Relaxed structures: amorphous SiO2/HfO2 with an oxide layer of 50% Al and 50% Li

Each slab has the added oxide between SiO2 below and HfO2 above. Learned potentials melted, quenched and relaxed it. DFT then relaxed only its middle, for up to 12 steps.

A slab (Al4Hf24Li4O104Si24), relaxed in r2SCAN:
160
Lattice="10.5 0 0 0 10.5 0 0 0 28" pbc="T T F"
O 7.79 6.24 5.297
O 4.939 6.402 5.349
O 10.41 6.859 5.288
O 6.233 4.165 5.522
O 9.533 4.225 5.628
O 2.525 7.428 5.672
O 0.733 9.463 5.659
O 2.498 0.951 5.838
O 10.414 1.648 5.944
O 7.831 2.153 5.919
Si 6.339 5.727 5.853
Si 9.263 5.832 5.88
Si 0.988 7.881 6.008
O 5.089 1.95 6.081
Si 1.001 0.464 6.285
Si 6.422 2.822 6.39
Si 9.294 2.764 6.353
Si 3.802 6.824 6.464
Si 3.625 1.691 6.749
O 2.949 3.075 7.236
O 4.55 7.909 7.429
O 3.467 5.588 7.498
O 6.349 5.993 7.459
O 9.305 6.053 7.504
O 0.857 7.606 7.61
O 1.061 4.887 7.847
O 0.977 0.293 7.891
O 7.126 8.416 7.934
O 3.947 0.714 7.983
O 9.174 3.035 7.977
O 6.599 3.22 7.977
Si 2.572 4.368 8.11
Si 0.24 6.236 8.24
Si 5.906 7.375 8.165
O 9.079 9.995 8.623
O 6.504 0.295 8.727
Li 2.792 9.68 8.797
Si 7.905 3.385 8.954
Si 7.565 9.588 8.953
Si 10.498 0.012 9.194
Si 5.064 0.821 9.29
O 2.655 3.965 9.637
O 8.189 4.758 9.728
O 0.222 6.381 9.819
O 5.662 7.25 9.77
O 0.873 9.351 9.943
O 7.858 2.143 9.989
O 4.288 10.118 10.067
O 10.278 1.245 10.186
O 5.159 2.12 10.268
O 7.488 8.939 10.449
Si 9 1.766 11.117
Si 6.408 7.88 11.115
Si 2.55 3.87 11.259
Si 8.308 4.526 11.36
Si 0.289 6.123 11.424
O 2.84 8.539 11.414
Si 1.276 8.949 11.493
Si 5.416 3.135 11.622
Si 4.066 9.582 11.602
O 2.095 2.363 11.703
O 9.294 3.263 11.698
O 4.106 4.109 11.66
O 6.752 4.103 11.651
O 1.493 5.049 11.721
O 9.3 5.705 11.914
O 0.518 7.631 12.031
O 5.391 8.81 12.013
O 6.922 6.765 12.114
O 8.509 0.771 12.214
O 1.09 10.317 12.338
O 3.606 0.31 12.515
Si 2.148 1.055 12.725
O 5.555 2.341 12.996
Li 8.837 9.837 13.272
Li 7.229 1.451 13.493
Al 7.35 6.859 13.845
O 7.996 8.459 14.044
O 1.885 1.497 14.2
O 0.011 3.851 14.512
O 3.502 3.943 14.514
O 7.958 5.382 14.566
Hf 5.308 3.215 14.898
O 6.934 0.38 14.952
Al 8.873 3.953 15.048
O 7.568 2.763 15.05
Hf 1.751 3.295 15.183
O 6.248 7.059 15.264
Hf 6.881 9.077 15.651
O 4.699 1.823 15.977
Al 7.795 1.295 16.277
O 5.643 4.453 16.547
Hf 7.212 5.867 16.722
O 5.045 9.64 16.68
O 9.481 1.702 16.761
O 1.84 2.005 16.805
O 8.957 4.49 16.79
O 1.653 4.569 16.821
O 8.915 7.115 16.832
O 1.592 7.205 16.792
O 8.32 9.876 16.772
O 1.728 10.107 17.024
Hf 3.542 0.607 17.126
Li 3.168 6.013 17.326
Hf 0.087 6.072 17.337
Al 0.392 0.845 17.54
O 7.138 2.209 17.802
O 6.719 7.499 17.81
Hf 1.807 8.497 18.317
O 3.793 2.146 18.439
Hf 9.004 3.141 18.38
Hf 2.002 3.364 18.434
Hf 5.439 3.446 18.357
O 3.604 7.497 18.417
Hf 8.741 8.696 18.369
Hf 5.209 8.649 18.473
O 10.377 10.01 18.713
O 0.282 2.163 18.795
O 3.663 4.636 18.803
O 7.097 4.718 18.764
O 0.043 7.45 18.788
O 0.069 4.679 18.865
O 3.597 10.031 18.865
O 7.052 9.752 18.984
O 1.838 3.533 20.503
O 5.336 3.531 20.503
O 8.836 3.532 20.505
O 1.835 8.782 20.505
O 5.337 8.782 20.507
O 8.836 8.782 20.507
O 1.838 0.807 20.699
O 5.339 0.806 20.699
O 8.836 0.806 20.704
O 1.84 6.058 20.697
O 5.336 6.057 20.7
O 8.837 6.055 20.703
Hf 0.088 4.943 20.988
Hf 3.587 4.943 20.988
Hf 7.086 4.944 20.988
Hf 0.087 10.193 20.991
Hf 3.587 10.194 20.988
Hf 7.087 10.193 20.993
Hf 1.838 2.28 22.086
Hf 5.338 2.278 22.087
Hf 8.837 2.278 22.088
Hf 1.839 7.527 22.087
Hf 5.337 7.528 22.089
Hf 8.838 7.528 22.089
O 0.088 1.13 22.514
O 3.588 1.131 22.513
O 7.086 1.131 22.518
O 0.088 3.57 22.458
O 3.587 3.571 22.46
O 7.083 3.57 22.459
O 0.09 6.378 22.512
O 3.588 6.38 22.516
O 7.086 6.381 22.513
O 0.087 8.818 22.461
O 3.583 8.821 22.459
O 7.087 8.82 22.464

A slab (Al4Hf24Li4O104Si24), relaxed in r2SCAN:
160
Lattice="10.5 0 0 0 10.5 0 0 0 28" pbc="T T F"
O 7.074 5.351 5.309
O 8.519 3.264 5.38
O 4.987 6.878 5.469
O 9.658 9.838 5.501
O 0.181 1.954 5.649
O 5.812 2.971 5.747
O 0.359 4.674 5.661
O 2.232 6.563 5.739
O 10.15 7.222 5.672
O 7.643 7.976 5.75
O 3.707 4.437 5.784
Si 7.146 3.866 5.978
Si 6.57 6.749 5.96
Si 9.993 3.36 6.072
Si 3.713 6.039 6.132
Si 0.732 6.16 6.241
Si 9.18 8.419 6.177
Si 0.029 0.477 6.3
O 3.584 1.677 6.392
Si 4.358 3.107 6.481
O 1.559 10.446 6.509
Si 2.772 0.63 7.351
O 6.54 6.491 7.548
O 7.267 3.893 7.602
O 9.779 0.637 7.745
O 9.819 3.483 7.683
O 3.912 6.239 7.736
O 9.44 8.628 7.796
O 0.684 6.24 7.871
O 3.672 9.899 7.952
O 4.418 3.445 8.052
O 2.139 1.494 8.579
Si 8.556 4.02 8.557
Si 5.299 6.483 8.56
Si 9.726 9.904 8.821
O 8.817 5.601 8.88
O 5.302 7.996 9.105
Si 10.255 6.357 9.228
Si 4.551 9.436 9.21
O 5.617 0.063 9.567
Si 4.22 3.998 9.571
O 5.276 5.285 9.685
O 0.635 10.053 9.661
O 8.414 10.07 9.722
Si 1.357 0.988 9.874
O 0.292 2.157 9.987
O 8.51 3.276 10.034
O 2.738 4.45 10.014
O 9.924 7.743 10.121
O 0.707 5.673 10.28
O 3.605 9.137 10.524
Al 6.946 10.217 10.597
O 4.503 2.803 10.698
Si 9.765 2.833 10.989
O 2.412 1.026 11.108
Si 1.608 4.703 11.237
Si 3.334 2.215 11.705
Si 9.443 7.942 11.684
O 6.05 8.976 11.73
O 0.09 3.989 11.755
O 8.042 7.167 11.783
O 7.284 0.77 11.946
Si 4.388 8.768 11.867
O 9.582 1.757 12.197
O 4.616 7.165 12.245
O 9.281 9.514 12.17
O 2.379 3.407 12.255
O 2.046 5.791 12.441
Al 6.493 7.304 12.439
Si 8.701 0.463 12.653
O 10.465 7.367 12.802
Li 6.074 1.854 12.878
O 4.041 1.728 13.086
O 3.696 9.412 13.153
Li 0.472 3.33 13.454
Si 1.022 6.417 13.551
Li 3.453 3.601 13.877
O 6.367 6.397 13.925
Al 4.177 0.273 14.139
Hf 4.027 6.8 14.225
O 8.696 0.537 14.273
O 6.712 2.996 14.255
O 5.886 0.362 14.36
O 0.348 5.241 14.426
O 2.049 7.286 14.481
O 4.32 4.958 14.733
O 0.08 2.598 15.129
Hf 6.456 4.762 15.116
Li 1.825 9.036 15.312
Al 9.894 1.029 15.486
O 4.636 8.138 15.486
Hf 6.761 1.503 15.637
O 3.367 0.355 15.711
O 8.33 4.66 15.915
Hf 10.235 4.269 16.11
O 0.491 10.321 16.127
O 8.57 1.397 16.628
O 5.496 3.058 16.58
O 5.98 5.747 16.917
O 5.605 0.476 17.041
O 1.54 5.063 17.05
Hf 4.489 9.228 17.112
Hf 3.931 1.704 17.335
O 2.524 8.542 17.335
O 1.918 1.942 17.568
O 8.049 7.699 17.693
Si 6.663 6.891 17.917
Hf 1.421 10.334 17.877
O 10.238 3.275 18.04
O 5.563 8.029 18.17
Hf 5.623 4.215 18.416
Hf 1.763 6.872 18.437
O 3.471 0.131 18.582
Hf 8.74 1.963 18.577
O 3.808 3.278 18.628
Hf 1.717 3.821 18.623
O 0.328 8.52 18.564
O 7.128 3.067 18.723
O 7.719 0.128 18.947
Hf 8.933 8.966 18.937
O 10.339 0.451 19.003
O 3.307 5.75 19.004
O 0.388 5.619 19.13
O 6.896 5.78 19.085
O 1.866 1.894 20.665
O 5.371 1.89 20.665
O 8.869 1.893 20.668
O 1.865 7.144 20.667
O 5.37 7.141 20.662
O 8.871 7.142 20.662
O 1.869 4.615 20.861
O 5.369 4.613 20.855
O 8.87 4.614 20.864
O 1.868 9.866 20.864
O 5.37 9.862 20.858
O 8.868 9.865 20.859
Hf 3.62 0.478 21.147
Hf 7.119 0.48 21.149
Hf 3.619 5.729 21.146
Hf 7.12 5.728 21.145
Hf 0.117 0.48 21.151
Hf 0.12 5.73 21.15
Hf 5.369 3.143 22.248
Hf 5.37 8.391 22.248
Hf 8.868 8.391 22.248
Hf 1.869 3.142 22.25
Hf 8.868 3.142 22.254
Hf 1.868 8.393 22.252
O 0.119 1.848 22.625
O 3.618 1.846 22.619
O 7.119 1.847 22.624
O 0.117 7.097 22.625
O 3.621 7.095 22.62
O 7.12 7.097 22.618
O 0.119 4.29 22.678
O 3.62 4.288 22.673
O 7.115 4.29 22.675
O 0.116 9.54 22.676
O 3.62 9.537 22.674
O 7.118 9.539 22.675

A slab (Al4Hf24Li4O104Si24), relaxed in r2SCAN:
160
Lattice="10.5 0 0 0 10.5 0 0 0 28" pbc="T T F"
O 1.726 0.815 5.35
O 8.563 4.352 5.404
O 4.494 1.259 5.549
O 8.873 7.211 5.484
O 9.904 9.843 5.471
O 7.326 1.817 5.674
O 9.898 2.016 5.708
O 2.766 3.223 5.731
Si 0.227 0.651 6.012
Si 2.967 1.622 6.043
O 5.592 3.574 5.955
O 6.58 5.995 6.013
Si 8.563 2.838 6.09
Si 8.208 5.837 6.06
Si 5.797 2.002 6.217
O 1.761 5.754 6.236
Si 9.53 8.482 6.299
Si 2.728 4.519 6.685
Si 5.654 4.928 6.821
O 4.114 5.325 6.946
O 0.451 7.987 6.853
Si 1.43 6.865 7.387
O 8.553 8.902 7.512
O 0.432 0.506 7.628
O 2.876 1.287 7.637
O 8.64 5.703 7.631
O 8.455 3.114 7.703
O 5.712 1.647 7.788
O 4.402 9.694 7.943
O 2.737 7.598 8.017
O 2.188 3.916 8.1
O 6.353 4.644 8.267
Si 7.969 4.474 8.477
Si 1.719 0.686 8.612
O 0.811 6.047 8.639
Si 5.346 0.321 8.652
Si 3.381 8.797 8.831
O 6.681 10.021 8.93
Si 8.082 9.222 9.01
Si 1.627 4.824 9.324
O 2.173 9.792 9.279
O 9.111 10.293 9.739
O 1.361 1.679 9.838
O 8.136 4.206 10.043
O 4.717 0.71 10.081
O 7.955 7.997 10.077
O 4.173 8.171 10.059
O 0.48 4.186 10.241
O 2.904 5.162 10.248
O 4.554 3.156 10.72
Si 4.118 4.65 11.216
O 5.118 5.954 11.188
Si 9.074 0.364 11.254
Si 4.399 1.647 11.354
O 8.336 1.84 11.362
Si 4.696 7.523 11.425
Si 1.344 1.519 11.451
Si 8.161 3.483 11.495
Si 7.615 8.172 11.682
O 0.11 0.505 11.825
O 2.87 1.138 11.877
Si 0.437 4.302 11.853
O 6.01 8.38 11.877
O 8.222 9.709 12.106
O 1.105 2.873 12.316
O 9.4 4.186 12.27
O 7.017 4.026 12.504
O 1.156 5.563 12.491
O 3.56 7.688 12.547
O 8.053 6.932 12.575
O 5.216 1.399 12.7
O 3.69 4.376 12.737
Li 6.742 0.357 13.178
Al 7.652 5.454 13.48
Li 6.25 2.714 13.633
Al 2.476 5.241 13.558
Li 3.541 1.183 13.79
Al 3.27 7.999 14.205
O 7.462 1.502 14.457
O 6.363 5.71 14.716
O 8.834 5.13 14.769
O 3.312 6.23 14.779
O 1.621 4.428 14.867
O 2.121 9.061 14.911
O 2.363 1.904 15.085
Li 0.758 10.358 15.211
O 10.148 2.349 15.258
Si 1.125 2.922 15.282
O 4.567 8.333 15.346
Al 5.242 6.727 15.539
Hf 8.319 1.627 16.101
Hf 8.08 5.488 16.443
O 9.526 10.303 16.441
O 4.136 0.223 16.731
Hf 2.653 5.235 16.691
O 9.359 7.216 16.723
O 6.779 7.262 16.686
O 7.01 0.049 16.842
O 7.314 3.467 16.768
O 1.767 7.079 16.838
Hf 2.87 9.027 16.848
O 1.622 0.155 16.933
O 1.417 3.365 16.9
O 4.044 3.668 17.048
O 4.429 6.199 17.098
Hf 2.994 1.817 17.248
Hf 8.247 8.873 17.152
O 9.553 5.079 17.948
O 9.607 1.86 18.107
Hf 5.839 3.385 18.247
Hf 0.304 7.084 18.213
Hf 0.191 0.098 18.302
Hf 5.568 0.085 18.252
O 4.397 8.755 18.29
Hf 0.125 3.503 18.447
Hf 5.631 7.173 18.399
O 4.459 1.792 18.631
O 9.59 8.863 18.633
O 1.638 5.272 18.673
O 6.601 5.29 18.733
O 1.609 8.796 18.699
O 6.894 1.772 18.83
O 6.922 8.79 18.799
O 1.634 1.794 18.851
O 0.454 0.04 20.43
O 5.703 0.041 20.435
O 0.457 3.54 20.428
O 5.706 3.54 20.435
O 0.455 7.041 20.43
O 5.704 7.042 20.435
O 2.982 0.041 20.629
O 8.231 0.042 20.632
O 2.985 3.541 20.628
O 8.234 3.542 20.632
O 2.983 7.04 20.629
O 8.232 7.044 20.633
Hf 1.871 1.791 20.913
Hf 7.12 1.792 20.92
Hf 1.872 5.289 20.913
Hf 7.122 5.292 20.919
Hf 1.87 8.79 20.913
Hf 7.118 8.792 20.922
Hf 4.454 0.04 22.02
Hf 9.707 0.041 22.016
Hf 4.457 3.54 22.019
Hf 9.709 3.541 22.017
Hf 4.455 7.039 22.019
Hf 9.708 7.041 22.016
O 0.502 1.792 22.384
O 3.31 1.792 22.442
O 5.751 1.79 22.392
O 8.562 1.792 22.445
O 0.503 5.289 22.384
O 3.311 5.291 22.443
O 5.752 5.29 22.389
O 8.563 5.293 22.444
O 0.502 8.791 22.387
O 3.31 8.791 22.441
O 5.75 8.791 22.394
O 8.563 8.793 22.445

A slab (Al4Hf24Li4O104Si24), relaxed in r2SCAN:
160
Lattice="10.5 0 0 0 10.5 0 0 0 28" pbc="T T F"
O 9.453 1.031 5.483
O 2.692 1.472 5.495
O 0.976 9.902 5.475
O 3.265 4.152 5.718
O 4.354 6.725 5.741
O 9.105 8.671 5.682
O 3.424 9.337 5.668
O 8.498 3.562 5.864
Si 9.963 10.041 5.994
O 0.69 3.065 6.113
Si 2.359 10.477 6.09
Si 2.338 2.895 6.245
O 5.934 4.643 6.153
O 8.193 6.123 6.208
Si 9.647 2.476 6.278
Si 4.397 5.188 6.356
Si 4.208 8.184 6.488
Si 7.524 4.675 6.593
Si 8.807 7.499 6.815
O 5.645 8.907 6.766
O 9.979 10.101 7.616
O 2.252 0.192 7.722
O 10.143 7.243 7.678
O 9.347 2.107 7.841
O 2.799 2.696 7.802
O 3.351 7.867 7.841
O 3.961 5.355 7.924
O 7.769 8.031 7.922
O 7.481 0.161 7.968
Si 6.704 9.219 7.951
O 7.533 4.379 8.179
Si 9.003 0.622 8.398
Si 2.952 1.328 8.667
Si 3.072 6.487 8.677
O 1.5 6.109 8.81
O 4.458 0.77 8.93
Si 0.051 6.718 9.141
O 6.036 9.222 9.455
O 9.347 5.745 9.603
Si 7.949 4.918 9.694
O 9.16 0.544 9.955
O 2.23 1.336 10.084
Si 4.908 10.222 10.063
O 3.573 6.614 10.191
O 0.334 7.798 10.316
O 0.283 3.071 10.38
O 6.784 5.821 10.441
O 3.683 9.249 10.435
O 8.24 3.674 10.696
O 2.854 3.723 10.906
Si 1.698 2.56 10.974
Si 3.708 7.84 11.193
Si 9.401 0.234 11.532
O 5.431 0.309 11.488
Si 9.585 3.229 11.495
O 0.462 10.107 11.578
Si 0.729 8.515 11.702
Li 6.794 9.148 11.799
Si 6.017 6.001 11.89
O 5.174 7.502 11.907
O 4.897 4.869 12.081
O 2.35 8.034 12.139
O 9.375 1.753 12.195
O 8.332 9.82 12.188
Si 3.68 3.853 12.305
O 1.535 2.231 12.543
O 10.124 4.274 12.61
O 4.301 2.399 12.686
Si 4.787 0.875 12.928
O 10.324 8.051 12.933
O 7.025 5.895 13.136
O 3.658 10.318 13.424
Al 1.047 3.682 13.472
O 2.669 4.452 13.45
O 5.924 0.9 14.054
Li 9.519 1.67 14.281
O 8.109 2.981 14.425
Hf 3.212 8.604 14.41
Si 10.421 8.633 14.463
Li 1.498 1.207 14.603
O 4.34 7.067 14.726
Hf 7.536 4.859 14.781
O 1.435 7.954 14.784
O 10.451 10.221 14.83
O 0.541 2.98 14.939
Li 3.397 5.385 14.899
Al 6.691 2.133 14.988
O 5.922 3.66 15.434
O 9.381 7.786 15.354
O 9.107 5.085 16.202
O 6.727 5.904 16.316
O 3.721 9.132 16.269
O 1.741 1.017 16.448
O 6.928 1.287 16.505
O 1.231 5.303 16.532
O 4.12 5.163 16.642
O 6.312 8.785 16.614
O 4.355 1.867 16.721
Hf 5.077 7.073 16.673
O 9.72 1.619 16.807
Hf 10.403 3.53 16.761
Hf 10.454 6.911 16.825
Al 0.19 0.066 16.875
Hf 5.195 0.06 16.99
O 0.75 8.812 16.989
Al 4.929 3.575 17.072
O 9.01 10.095 17.857
Hf 7.664 5.214 18.049
Hf 8.123 1.494 18.074
Hf 2.63 1.695 18.078
Hf 2.575 5.265 18.084
O 8.891 6.99 18.088
O 3.587 7.163 18.055
Hf 7.666 8.646 18.119
Hf 2.402 8.866 18.12
O 8.795 3.487 18.165
O 6.234 3.737 18.33
O 1.103 3.421 18.409
O 3.589 3.518 18.361
O 3.762 10.451 18.426
O 1.125 0.101 18.623
O 1.145 6.919 18.575
O 6.316 6.949 18.553
O 6.492 10.48 18.587
O 2.267 1.744 20.189
O 7.518 1.743 20.191
O 2.267 5.237 20.187
O 7.516 5.239 20.192
O 2.266 8.742 20.185
O 7.515 8.741 20.19
O 4.989 1.738 20.379
O 10.239 1.746 20.385
O 4.989 5.235 20.384
O 10.237 5.241 20.383
O 4.988 8.737 20.381
O 10.238 8.742 20.385
Hf 0.857 3.494 20.673
Hf 6.107 3.488 20.672
Hf 0.852 6.991 20.669
Hf 6.103 6.987 20.673
Hf 0.854 10.493 20.671
Hf 6.104 10.489 20.672
Hf 3.521 1.737 21.773
Hf 8.77 1.743 21.776
Hf 3.518 5.235 21.773
Hf 8.769 5.24 21.776
Hf 3.516 8.736 21.77
Hf 8.766 8.74 21.775
O 2.226 3.492 22.148
O 7.475 3.491 22.149
O 2.222 6.992 22.14
O 7.471 6.994 22.147
O 2.223 10.489 22.144
O 7.473 10.491 22.147
O 4.668 3.484 22.198
O 9.918 3.494 22.202
O 4.663 6.985 22.196
O 9.914 6.99 22.198
O 4.665 10.487 22.194
O 9.915 10.493 22.197

A slab (Al4Hf24Li4O104Si24), relaxed in r2SCAN:
160
Lattice="10.5 0 0 0 10.5 0 0 0 28" pbc="T T F"
O 9.097 1.572 5.359
O 8.231 4.339 5.448
O 7.171 6.848 5.449
O 8.261 9.441 5.505
O 0.413 10.182 5.749
Si 9.341 0.075 6.011
O 5.529 4.785 6.12
Si 7.1 5.345 6.13
Si 7.196 8.347 6.137
O 3.192 10.084 6.1
Si 8.939 3.014 6.151
O 5.653 8.899 6.155
O 5.599 0.946 6.334
O 2.897 3.779 6.573
O 10.487 3.394 6.662
Si 4.717 10.113 6.72
Si 1.708 10.411 6.732
O 1.726 1.472 7.171
O 7.702 2.66 7.175
Si 1.526 3.075 7.236
Si 4.393 4.19 7.178
Si 6.295 1.896 7.472
O 9.164 0.213 7.628
O 7.541 5.536 7.689
O 7.702 8.119 7.667
O 5.116 2.912 7.874
O 1.435 9.415 7.989
O 4.487 10.1 8.329
O 4.138 5.215 8.411
Si 7.386 6.855 8.633
O 6.744 0.899 8.663
O 1.603 3.578 8.769
Si 8.28 0.438 8.949
O 5.848 6.997 9.132
Si 1.509 9.139 9.586
Si 4.68 6.024 9.658
O 1.092 7.559 9.658
O 9.03 1.567 9.791
O 9.636 4.048 9.942
O 8.074 9.644 9.906
Si 4.388 10.145 9.937
O 8.305 6.693 9.95
Si 0.719 3.842 10.097
O 3.065 9.241 10.131
Li 5.354 2.858 10.234
O 7.046 3.298 10.223
O 3.474 6.814 10.32
Si 8.53 2.946 10.55
O 4.072 1.092 10.663
O 1.421 5.145 10.731
Si 1.912 6.636 10.681
O 0.672 9.96 10.664
O 5.624 9.543 10.836
O 5.122 5.024 10.863
O 1.006 2.613 11.069
Si 7.221 9.605 11.287
Si 8.287 6.756 11.565
O 7.607 8.171 12
O 8.838 2.777 12.146
O 9.742 6.627 12.229
O 1.846 7.268 12.181
Li 3.578 8.347 12.175
Si 3.684 1.024 12.322
Si 5.657 5.452 12.327
O 7.303 5.641 12.275
O 7.729 0.124 12.409
Al 1.001 10.113 12.385
O 2.793 10.187 12.601
Si 1.187 2.532 12.672
O 2.798 2.291 12.786
O 4.918 6.852 12.831
O 0.378 1.135 13.071
O 5.072 1.226 13.076
Si 0.487 7.246 13.133
O 0.171 8.831 13.292
O 5.488 4.285 13.41
O 0.842 3.834 13.485
Li 8.636 9.109 13.503
Hf 8.681 1.532 13.669
Al 5.388 2.573 14.111
O 7.144 2.692 14.421
O 0.75 6.38 14.424
Si 5.061 7.188 14.484
Al 0.259 4.727 14.831
Hf 7.266 4.773 14.803
O 6.588 6.685 14.76
O 4.644 8.717 14.856
O 8.88 10.26 14.933
O 9.675 2.561 15.081
O 9.073 5.165 15.246
O 4.066 6.145 15.232
O 4.549 2.702 15.568
O 0.84 4.194 16.503
O 5.974 0.41 16.602
O 6.326 4.583 16.584
Hf 9.632 9.741 16.627
O 0.727 0.602 16.683
O 0.019 7.912 16.78
Hf 4.567 9.497 16.758
Hf 10.128 2.419 16.92
Li 9.578 6.185 16.916
Hf 4.494 5.648 17.064
O 5.324 7.621 17.106
Al 4.599 2.373 17.227
O 3.653 0.939 17.622
O 8.829 0.957 17.574
O 2.751 9.103 17.652
O 3.666 3.841 17.8
O 8.019 9.131 17.755
O 2.756 6.233 17.869
O 8.88 3.502 17.997
O 8.129 6.181 18.108
Hf 7.007 0.539 18.233
Hf 1.341 7.706 18.212
Hf 1.866 0.469 18.303
Hf 1.768 4.417 18.274
Hf 7.258 4.391 18.376
Hf 6.863 7.652 18.384
O 5.967 2.435 18.537
O 0.995 2.439 18.65
O 0.451 5.919 18.839
O 5.67 9.499 18.825
O 5.651 5.853 18.87
O 0.465 9.5 18.862
O 1.69 0.703 20.451
O 6.942 0.711 20.458
O 1.693 4.207 20.452
O 6.943 4.201 20.458
O 1.692 7.705 20.456
O 6.942 7.705 20.457
O 4.415 0.706 20.647
O 9.664 0.705 20.647
O 9.665 4.206 20.649
O 4.415 4.204 20.651
O 4.416 7.704 20.651
O 9.664 7.706 20.65
Hf 0.279 2.456 20.933
Hf 5.532 2.455 20.943
Hf 0.28 5.956 20.939
Hf 5.529 5.954 20.941
Hf 0.28 9.456 20.937
Hf 5.529 9.457 20.938
Hf 2.943 0.704 22.037
Hf 8.195 0.705 22.041
Hf 2.943 4.203 22.039
Hf 8.195 4.204 22.042
Hf 2.944 7.704 22.04
Hf 8.194 7.705 22.041
O 1.649 2.456 22.406
O 6.9 2.458 22.421
O 1.649 5.955 22.414
O 6.9 5.956 22.413
O 1.649 9.459 22.411
O 6.899 9.459 22.411
O 4.09 2.453 22.465
O 9.343 2.454 22.462
O 4.091 5.953 22.465
O 9.341 5.955 22.465
O 4.09 9.454 22.462
O 9.341 9.455 22.465

A slab (Al4Hf24Li4O104Si24), relaxed in r2SCAN:
160
Lattice="10.5 0 0 0 10.5 0 0 0 28" pbc="T T F"
O 8.393 4.509 5.128
O 8.244 7.063 5.118
O 7.973 9.884 5.203
O 0.347 5.81 5.34
O 7.394 2.097 5.47
O 5.726 4.216 5.603
O 3.001 4.612 5.632
Si 9.213 5.822 5.655
O 9.852 1.128 5.806
Si 7.237 3.66 5.907
Si 8.248 0.815 5.979
O 0.649 3.451 6.05
Si 8.273 8.459 5.96
Si 1.443 4.853 6.143
O 4.195 2.248 6.239
Si 4.308 3.884 6.327
O 9.821 8.393 6.396
Si 0.405 1.994 6.687
O 1.873 1.411 6.937
O 1.326 9.439 7.206
Si 3.43 1.327 7.327
O 9.158 5.789 7.282
O 7.431 8.527 7.375
O 3.8 10.243 7.432
O 7.784 0.582 7.533
O 7.485 3.846 7.52
O 1.698 5.361 7.673
Si 0.031 8.687 7.799
O 4.382 4.26 7.931
O 3.086 7.684 7.994
O 10.147 2.132 8.082
Si 2.68 9.255 8.054
Si 8.338 4.94 8.378
Si 7.905 9.722 8.414
Si 1.965 6.646 8.613
O 0.535 7.417 8.669
O 9.495 9.501 8.743
O 3.798 1.893 8.799
Si 4.623 3.183 9.218
O 9.463 4.277 9.365
O 7.415 5.814 9.374
Si 9.967 2.75 9.544
O 2.299 9.742 9.526
O 6.109 2.595 9.641
O 7.084 10.382 9.697
O 8.723 1.951 10.206
O 2.323 6.388 10.161
Si 7.174 1.449 10.261
O 0.916 2.73 10.3
O 3.653 3.533 10.504
Si 7.2 6.682 10.77
O 8.261 7.908 10.806
O 5.637 6.897 11.045
Si 2.334 2.563 11.101
Si 1.842 9.935 11.062
O 0.271 9.841 11.337
O 2.561 0.915 11.39
Li 4.213 5.515 11.521
Si 1.869 7.063 11.622
O 6.847 1.347 11.831
O 0.266 7.129 11.82
Al 9.621 8.539 11.815
O 2.533 8.59 11.782
O 7.645 5.735 12.125
Li 9.576 5.63 12.291
Li 5.202 8.164 12.311
O 2.356 3.121 12.569
O 2.579 5.997 12.59
Li 3.699 1.729 13.221
Si 6.868 1.553 13.429
O 8.956 8.839 13.412
O 10.252 4.466 13.509
Si 6.759 6.049 13.485
O 5.394 5.125 13.559
O 5.606 2.568 13.695
O 6.46 7.616 13.713
Hf 1.737 4.646 13.895
O 6.447 0.104 14.072
O 8.258 2.098 14.09
Al 9.721 3.163 14.543
Si 5.087 3.859 14.588
O 3.478 3.685 14.806
O 7.672 5.543 14.751
Hf 7.626 9.037 14.805
O 3.741 0.895 14.923
O 0.941 2.706 14.851
O 1.774 6.013 15.262
Al 5.123 0.181 15.764
Hf 2.467 2.07 15.889
O 8.896 10.468 15.92
O 5.769 3.889 16.026
O 5.797 9.081 16.094
O 9.155 3.11 16.196
Si 7.285 6.122 16.224
Al 8.176 1.619 16.284
O 6.44 1.218 16.373
O 8.036 7.59 16.382
O 5.724 6.412 16.531
O 1.541 0.488 16.742
Hf 1.8 6.592 17.136
O 0.144 7.816 17.145
Hf 10.399 9.761 17.207
O 3.17 8.036 17.306
O 0.737 4.578 17.379
O 4.313 0.22 17.508
O 3.39 4.933 17.481
O 7.818 5.268 17.503
Hf 5.028 8.084 17.776
O 2.828 2.431 17.891
Hf 5.267 4.631 17.867
O 8.161 1.858 18.087
Hf 9.43 3.827 18.206
Hf 6.376 0.933 18.415
Hf 8.758 7.293 18.481
Hf 2.692 0.565 18.56
O 9.013 9.496 18.571
O 5.456 2.668 18.788
Hf 2.03 4.169 18.848
O 5.19 6.333 18.896
O 1.082 9.911 18.909
O 0.496 2.67 19.035
O 9.776 5.73 19.058
O 5.799 9.492 19.141
O 1.821 6.21 19.187
O 7.341 7.048 19.86
O 9.617 7.901 20.245
O 8.916 3.718 20.27
O 3.851 4.319 20.453
Hf 10.276 9.849 20.527
O 3.868 0.939 20.613
O 6.482 0.937 20.562
O 9.189 1.041 20.59
O 6.379 4.384 20.572
O 3.918 7.788 20.577
O 1.097 4.411 20.796
Hf 0.427 6.408 20.778
Hf 5.358 2.665 20.948
Hf 5.465 6.199 20.979
O 1.169 0.752 21.12
Hf 0.026 2.61 21.055
O 1.19 8.356 21.326
Hf 5.265 9.878 21.291
Hf 8.04 7.62 21.65
O 6.064 8.147 21.78
Hf 7.951 4.312 21.974
O 9.343 6.045 21.986
Hf 7.819 0.999 22.127
Hf 2.645 4.414 22.098
O 8.779 9.52 22.089
Hf 2.885 7.761 22.235
Hf 2.744 1.135 22.259
O 3.991 2.735 22.489
O 6.712 2.751 22.457
O 4.07 6.027 22.498
O 6.913 5.986 22.476
O 1.615 6.17 22.54
O 9.188 2.668 22.608
O 1.514 2.744 22.661
O 3.446 9.716 22.684
O 6.202 0.055 22.866
